Relaxed point defects in HfIr3B4 (P63/m)

Each is one defect in a periodic cell, named by the atoms that it adds and removes. Nearby atoms may have rearranged, and its site needn't be the most stable one. Unless it was free, the lattice is the bulk crystal's, which may come from another functional.

One interstitial H atom (B16HHf4Ir12), relaxed in r2SCAN with the lattice free:
33
Lattice="0 0 -6.9424 -3.8159 -6.6605 0 -7.6933 0.0357 0" pbc="T T T"
B -7.032 -6.325 -6.078
Ir -9.1 -6.105 -6.078
Ir -5.382 -4.94 -6.078
B -9.604 -4.048 -6.078
B -6.377 -2.948 -6.078
Ir -8.421 -2.297 -6.078
Hf -3.815 -2.225 -6.078
H -7.242 -0.305 -6.078
B -4.063 -6.372 -5.087
Ir -2.251 -0.507 -4.351
Hf -7.668 -4.411 -4.329
Ir -3.136 -4.43 -4.334
B -5.154 -3.679 -4.32
B -1.903 -2.638 -4.329
Ir -6.037 -1.738 -4.321
B -4.41 -0.343 -4.339
B -7.584 -0.099 -3.462
B -7.063 -6.317 -2.607
Ir -9.226 -6.161 -2.607
Ir -5.462 -4.914 -2.607
B -9.586 -4.009 -2.607
B -6.33 -2.978 -2.607
Ir -8.337 -2.208 -2.607
Hf -3.793 -2.224 -2.607
B -7.584 -0.099 -1.752
Hf -7.668 -4.411 -0.885
Ir -3.136 -4.43 -0.88
B -5.154 -3.679 -0.894
B -1.903 -2.638 -0.885
Ir -6.037 -1.738 -0.893
Ir -2.251 -0.507 -0.863
B -4.41 -0.343 -0.875
B -4.063 -6.372 -0.127
